Relaxed structures: I4/mmm HfH2(101) on P63/mmc Ru(0001)

8 cells of HfH2(101) on 12 of Ru(0001), with [10-1] along [11-20]; the film is strained by +1.6% and −2.2% in the plane and +0.7% along its normal. The learned potential PET-MAD placed the film on the substrate, for up to three pairs of terminations. DFT then relaxed up to 6 Å on each side of the interface, with the rest of the substrate held and the rest of the film rigid, and the same atoms of each slab alone.

The interface (64 H, 32 Hf and 72 Ru atoms), relaxed in r2SCAN+rVV10:
168
Lattice="-5.3983 0 0 0 -14.0253 0 0 0 35.84" pbc="T T F"
Ru -5.397 -12.468 6.89
Ru -2.698 -12.468 6.89
Ru -4.048 -10.131 6.89
Ru -1.349 -10.131 6.89
Ru -5.397 -7.793 6.89
Ru -2.698 -7.793 6.89
Ru -4.048 -5.455 6.89
Ru -1.349 -5.455 6.89
Ru -5.397 -3.118 6.89
Ru -2.698 -3.118 6.89
Ru -4.048 -0.78 6.89
Ru -1.349 -0.78 6.89
Ru -4.049 -13.246 8.942
Ru -1.349 -13.246 8.942
Ru -2.699 -10.908 8.942
Ru 0 -10.908 8.942
Ru -4.049 -8.571 8.942
Ru -1.349 -8.571 8.942
Ru -2.699 -6.233 8.942
Ru 0 -6.233 8.942
Ru -4.049 -3.896 8.942
Ru -1.349 -3.896 8.942
Ru -2.699 -1.558 8.942
Ru 0 -1.558 8.942
Ru -2.7 -12.468 11.093
Ru -0.001 -12.468 11.093
Ru -4.049 -10.13 11.093
Ru -1.35 -10.13 11.093
Ru -2.7 -7.793 11.093
Ru -0.001 -7.793 11.093
Ru -4.049 -5.455 11.093
Ru -1.35 -5.455 11.093
Ru -2.7 -3.118 11.093
Ru -0.001 -3.118 11.093
Ru -4.049 -0.78 11.093
Ru -1.35 -0.78 11.093
Ru -4.044 -13.235 13.242
Ru -1.359 -13.237 13.237
Ru -5.392 -10.909 13.243
Ru -2.693 -10.9 13.224
Ru -4.049 -8.568 13.225
Ru -1.357 -8.569 13.226
Ru -5.397 -6.23 13.204
Ru -2.695 -6.232 13.224
Ru -4.059 -3.879 13.225
Ru -1.344 -3.879 13.232
Ru -2.694 -1.555 13.23
Ru -5.391 -1.54 13.24
Ru -1.325 -10.118 15.339
Ru -2.718 -7.799 15.337
Ru -0.013 -7.793 15.311
Ru -1.342 -5.455 15.312
Ru -4.031 -5.444 15.302
Ru -0.015 -3.09 15.339
Ru -0.013 -12.494 15.367
Ru -2.71 -12.428 15.356
Ru -4.04 -10.125 15.369
Ru -2.71 -3.142 15.353
Ru -4.013 -0.781 15.362
Ru -1.34 -0.778 15.368
Ru -5.366 -6.225 17.296
Ru -2.659 -10.807 17.447
Ru -1.351 -8.503 17.444
Ru -1.398 -3.973 17.449
Ru -4.081 -3.908 17.438
Ru -2.617 -1.642 17.444
Ru -1.44 -13.267 17.467
Ru -4.05 -13.244 17.453
Ru -5.335 -10.959 17.486
Ru -4.17 -8.593 17.471
Ru -2.684 -6.212 17.463
Ru -5.364 -1.47 17.498
H -2.35 -9.878 19.118
H -4.926 -4.437 19.104
H -2.211 -13.269 19.209
H -4.91 -8.07 19.174
H -2.333 -2.609 19.154
H -5.051 -11.439 19.254
H -2.359 -6.244 19.266
H -5.061 -1.052 19.266
Hf -0.442 -6.262 19.823
Hf -0.365 -13.248 19.89
Hf -3.16 -11.598 19.889
Hf -0.481 -9.73 19.882
Hf -3.077 -8.024 19.881
Hf -3.094 -4.462 19.885
Hf -0.473 -2.782 19.873
Hf -3.172 -0.911 19.896
H -1.26 -11.521 20.639
H -3.957 -9.784 20.616
H -1.21 -7.972 20.647
H -3.944 -6.249 20.615
H -1.218 -4.538 20.636
H -3.957 -2.718 20.625
H -1.263 -0.979 20.632
H -3.933 -13.263 20.701
H -0.283 -6.252 21.948
H -0.307 -13.268 21.974
H -2.99 -11.509 21.97
H -0.294 -9.764 21.958
H -2.998 -8.005 21.955
H -3.001 -4.503 21.959
H -0.299 -2.743 21.956
H -2.991 -0.999 21.974
Hf -3.823 -13.266 22.673
Hf -1.114 -11.511 22.669
Hf -3.809 -9.76 22.654
Hf -1.113 -8.003 22.655
Hf -3.819 -6.254 22.667
Hf -1.115 -4.505 22.651
Hf -3.815 -2.748 22.657
Hf -1.116 -0.997 22.671
H -4.594 -8.01 23.349
H -1.897 -6.255 23.343
H -4.598 -4.501 23.348
H -1.9 -13.265 23.353
H -4.595 -11.51 23.353
H -1.894 -9.754 23.351
H -1.896 -2.755 23.351
H -4.597 -0.997 23.353
H -3.545 -13.267 24.691
H -0.846 -11.514 24.691
H -3.545 -9.76 24.691
H -0.846 -8.007 24.691
H -3.545 -6.254 24.691
H -0.846 -4.501 24.691
H -3.545 -2.748 24.691
H -0.846 -0.995 24.691
Hf -1.647 -13.268 25.369
Hf -4.346 -11.515 25.369
Hf -1.647 -9.762 25.369
Hf -4.346 -8.008 25.369
Hf -1.647 -6.255 25.369
Hf -4.346 -4.502 25.369
Hf -1.647 -2.749 25.369
Hf -4.346 -0.996 25.369
H -5.142 -13.268 26.109
H -2.443 -11.515 26.109
H -5.142 -9.762 26.109
H -2.443 -8.009 26.109
H -5.142 -6.256 26.109
H -2.443 -4.502 26.109
H -5.142 -2.749 26.109
H -2.443 -0.996 26.109
H -1.415 -13.27 27.44
H -4.114 -11.517 27.44
H -1.415 -9.764 27.44
H -4.114 -8.01 27.44
H -1.415 -6.257 27.44
H -4.114 -4.504 27.44
H -1.415 -2.751 27.44
H -4.114 -0.998 27.44
Hf -4.889 -13.269 28.13
Hf -2.19 -11.516 28.13
Hf -4.889 -9.763 28.13
Hf -2.19 -8.01 28.13
Hf -4.889 -6.257 28.13
Hf -2.19 -4.504 28.13
Hf -4.889 -2.75 28.13
Hf -2.19 -0.997 28.13
H -3.027 -13.266 28.951
H -0.328 -11.513 28.951
H -3.027 -9.759 28.951
H -0.328 -8.006 28.951
H -3.027 -6.253 28.951
H -0.328 -4.5 28.951
H -3.027 -2.747 28.951
H -0.328 -0.994 28.951

The strained slab of I4/mmm HfH2(101) alone (64 H and 32 Hf atoms), relaxed in r2SCAN+rVV10:
96
Lattice="-5.3983 0 0 0 -14.0253 0 0 0 23.04" pbc="T T F"
H -2.565 -13.253 6.595
H -5.264 -11.5 6.595
H -2.565 -9.747 6.595
H -5.265 -7.993 6.595
H -2.565 -6.24 6.595
H -5.264 -4.487 6.595
H -2.565 -2.734 6.595
H -5.264 -0.981 6.595
Hf -0.72 -13.253 7.467
Hf -3.419 -11.5 7.467
Hf -0.721 -9.747 7.467
Hf -3.42 -7.994 7.467
Hf -0.721 -6.24 7.467
Hf -3.42 -4.487 7.467
Hf -0.72 -2.734 7.467
Hf -3.419 -0.981 7.467
H -4.197 -13.254 8.088
H -1.498 -11.501 8.088
H -4.197 -9.748 8.088
H -1.498 -7.994 8.088
H -4.197 -6.241 8.088
H -1.498 -4.488 8.088
H -4.197 -2.735 8.088
H -1.498 -0.982 8.088
H -0.456 -13.258 9.436
H -3.155 -11.505 9.436
H -0.455 -9.752 9.436
H -3.154 -7.999 9.436
H -0.455 -6.245 9.436
H -3.155 -4.492 9.436
H -0.456 -2.739 9.436
H -3.155 -0.986 9.436
Hf -3.927 -13.26 10.165
Hf -1.228 -11.506 10.165
Hf -3.927 -9.753 10.165
Hf -1.227 -8 10.165
Hf -3.927 -6.247 10.165
Hf -1.228 -4.494 10.165
Hf -3.927 -2.74 10.165
Hf -1.228 -0.987 10.165
H -2.017 -13.26 10.85
H -4.716 -11.507 10.85
H -2.017 -9.754 10.85
H -4.716 -8.001 10.85
H -2.017 -6.248 10.85
H -4.716 -4.494 10.85
H -2.017 -2.741 10.85
H -4.717 -0.988 10.85
H -3.646 -13.265 12.188
H -0.946 -11.512 12.188
H -3.646 -9.759 12.188
H -0.947 -8.006 12.188
H -3.646 -6.253 12.188
H -0.946 -4.499 12.188
H -3.646 -2.746 12.188
H -0.946 -0.993 12.188
Hf -1.747 -13.266 12.867
Hf -4.447 -11.513 12.867
Hf -1.747 -9.76 12.867
Hf -4.447 -8.007 12.867
Hf -1.747 -6.254 12.867
Hf -4.447 -4.501 12.867
Hf -1.747 -2.747 12.867
Hf -4.447 -0.994 12.867
H -5.243 -13.267 13.607
H -2.543 -11.514 13.607
H -5.243 -9.76 13.607
H -2.543 -8.007 13.607
H -5.243 -6.254 13.607
H -2.543 -4.501 13.607
H -5.243 -2.748 13.607
H -2.543 -0.995 13.607
H -1.515 -13.268 14.938
H -4.214 -11.515 14.938
H -1.515 -9.762 14.938
H -4.214 -8.009 14.938
H -1.515 -6.256 14.938
H -4.214 -4.502 14.938
H -1.515 -2.749 14.938
H -4.214 -0.996 14.938
Hf -4.989 -13.268 15.628
Hf -2.29 -11.515 15.628
Hf -4.989 -9.762 15.628
Hf -2.29 -8.008 15.628
Hf -4.989 -6.255 15.628
Hf -2.29 -4.502 15.628
Hf -4.989 -2.749 15.628
Hf -2.29 -0.996 15.628
H -3.128 -13.264 16.449
H -0.429 -11.511 16.449
H -3.128 -9.758 16.449
H -0.429 -8.005 16.449
H -3.128 -6.252 16.449
H -0.429 -4.498 16.449
H -3.128 -2.745 16.449
H -0.429 -0.992 16.449
